Relaxed structures: Fd-3m LaRu2(111) on P63/mmc Ru(0001)

1 cell of LaRu2(111) on 4 of Ru(0001), with [1-10] along [11-20]; the film is strained by −0.3% and −0.3% in the plane and +0.8% along its normal. The learned potential PET-MAD placed the film on the substrate, for up to three pairs of terminations. DFT then relaxed up to 6 Å on each side of the interface, with the rest of the substrate held and the rest of the film rigid, and the same atoms of each slab alone.

The interface (6 La and 36 Ru atoms), relaxed in r2SCAN+rVV10:
42
Lattice="5.3983 0 0 -2.6992 4.6751 0 0 0 38.4" pbc="T T F"
Ru 0.001 1.557 6.651
Ru 2.7 1.557 6.651
Ru -1.349 3.895 6.651
Ru 1.35 3.895 6.651
Ru 1.35 0.779 8.703
Ru 4.049 0.779 8.703
Ru 0 3.117 8.703
Ru 2.699 3.117 8.703
Ru -0.001 1.557 10.855
Ru 2.699 1.557 10.855
Ru -1.35 3.895 10.855
Ru 1.349 3.895 10.855
Ru 1.342 0.772 12.981
Ru 4.036 0.785 12.978
Ru -0.015 3.124 12.986
Ru 2.7 3.124 12.98
Ru 0.029 1.569 15.087
Ru 2.661 1.579 15.092
Ru 1.354 3.863 15.087
Ru -1.35 3.895 15.162
Ru 4.041 0.781 17.041
Ru 0.051 3.087 17.246
Ru 1.343 0.849 17.258
Ru 2.637 3.088 17.257
Ru -1.318 3.892 19.341
La 4.052 0.789 19.645
Ru 1.323 0.871 21.266
Ru 0.087 3.07 21.265
Ru 2.614 3.099 21.252
La 4.003 0.798 22.996
Ru 1.319 2.365 23.642
La -1.39 3.887 24.062
Ru 0.01 1.534 25.792
Ru 2.641 1.509 25.778
Ru 1.299 3.852 25.829
La -1.395 3.846 27.455
Ru 4.009 0.749 28.043
La 1.312 2.249 28.538
Ru 4.007 2.257 30.241
Ru 0.035 4.446 30.269
Ru 2.59 4.429 30.277
La 1.273 1.721 31.786

The strained slab of Fd-3m LaRu2(111) alone (6 La and 12 Ru atoms), relaxed in r2SCAN+rVV10:
18
Lattice="5.3983 0 0 -2.6992 4.6751 0 0 0 25.6" pbc="T T F"
La 3.999 0.791 6.672
Ru -1.364 3.915 6.668
Ru 1.308 0.919 8.398
Ru 0.085 3.066 8.387
Ru 2.565 3.075 8.389
La 3.999 0.801 10.157
Ru 1.303 2.378 10.792
La -1.404 3.896 11.235
Ru 2.63 1.524 12.942
Ru 0 1.549 12.956
Ru 1.289 3.867 12.993
La -1.406 3.861 14.618
Ru 3.999 0.763 15.207
La 1.301 2.263 15.702
Ru 3.996 2.271 17.405
Ru 2.58 4.443 17.441
Ru 0.024 4.461 17.433
La 1.262 1.735 18.95
